Relaxed crystal structures

K3Mn2Cl7 (I4/mmm), relaxed in r2SCAN+U+rVV10:
{"group": "I4/mmm", "cell": {"a": 4.997, "c": 25.327}, "sites": [["K", "2a", 0, 0, 0], ["K", "4e", 0, 0, 0.1807], ["Mn", "4e", 0, 0, 0.399], ["Cl", "2b", 0, 0, 0.5], ["Cl", "4e", 0, 0, 0.3014], ["Cl", "8g", 0, 0.5, 0.0964]]}

MnTi2Cl6 (C2/m), relaxed in r2SCAN+U+rVV10:
{"group": "C2/m", "cell": {"a": 19.183, "b": 3.706, "c": 5.796, "beta": 89.68}, "sites": [["Mn", "2a", 0, 0, 0], ["Ti", "4i", 0.3332, 0, 0.0009], ["Cl", "4i", 0.1108, 0, 0.2399], ["Cl", "4i", 0.7778, 0, 0.2425], ["Cl", "4i", 0.4453, 0, 0.2403]]}

K2MnVCl6 (Pmc21), relaxed in r2SCAN+U+rVV10:
{"group": "Pmc2_1", "cell": {"a": 6.928, "b": 11.575, "c": 6.197}, "sites": [["V", "2a", 0, -0.0001, 0], ["Mn", "2b", 0.5, 0.5005, 0.1956], ["K", "2a", 0, 0.6617, 0.3605], ["K", "2b", 0.5, 0.1588, 0.341], ["Cl", "2a", 0, 0.1676, 0.2482], ["Cl", "4c", 0.2432, 0.9152, 0.2491], ["Cl", "2b", 0.5, 0.6717, 0.4486], ["Cl", "4c", 0.2518, 0.413, 0.4473]]}

K2MnTiCl6 (Pmc21), relaxed in r2SCAN+U+rVV10:
{"group": "Pmc2_1", "cell": {"a": 6.958, "b": 11.628, "c": 6.274}, "sites": [["Ti", "2a", 0, -0.0009, 0], ["Mn", "2b", 0.5, 0.5004, 0.2066], ["K", "2a", 0, 0.6572, 0.3669], ["K", "2b", 0.5, 0.1611, 0.345], ["Cl", "2a", 0, 0.1722, 0.247], ["Cl", "4c", 0.2493, 0.9144, 0.25], ["Cl", "2b", 0.5, 0.67, 0.4595], ["Cl", "4c", 0.2533, 0.4139, 0.459]]}

Mn3W2Cl12 (P31m), relaxed in r2SCAN+U+rVV10:
{"group": "P31m", "cell": {"a": 6.284, "c": 11.757}, "sites": [["Mn", "2b", "1/3", "2/3", 0], ["Mn", "1a", 0, 0, 0.7598], ["W", "1a", 0, 0, 0.244], ["W", "1a", 0, 0, 0.5029], ["Cl", "3c", 0.3387, 0, 0.1292], ["Cl", "3c", 0.691, 0, 0.369], ["Cl", "3c", 0.309, 0, 0.6284], ["Cl", "3c", 0.6597, 0, 0.8853]]}

MnTcCl5 (C2/m), relaxed in r2SCAN+U+rVV10:
{"group": "C2/m", "cell": {"a": 6.242, "b": 18.026, "c": 6.094, "beta": 108.56}, "sites": [["Tc", "4g", 0, 0.0984, 0], ["Mn", "4g", 0, 0.3061, 0], ["Cl", "4i", 0.2151, 0, 0.226], ["Cl", "8j", 0.2319, 0.1975, 0.2397], ["Cl", "8j", 0.2634, 0.3985, 0.2374]]}

KMnMoCl6 (Pmc21), relaxed in r2SCAN+U+rVV10:
{"group": "Pmc2_1", "cell": {"a": 6.913, "b": 11.494, "c": 6.261}, "sites": [["Mo", "2a", 0, -0.0007, 0], ["Mn", "2b", 0.5, 0.4976, 0.2275], ["K", "2a", 0, 0.6358, 0.3944], ["Cl", "2a", 0, 0.1661, 0.2477], ["Cl", "4c", 0.2373, 0.9134, 0.2498], ["Cl", "2b", 0.5, 0.6715, 0.4769], ["Cl", "4c", 0.25, 0.4117, 0.4798]]}
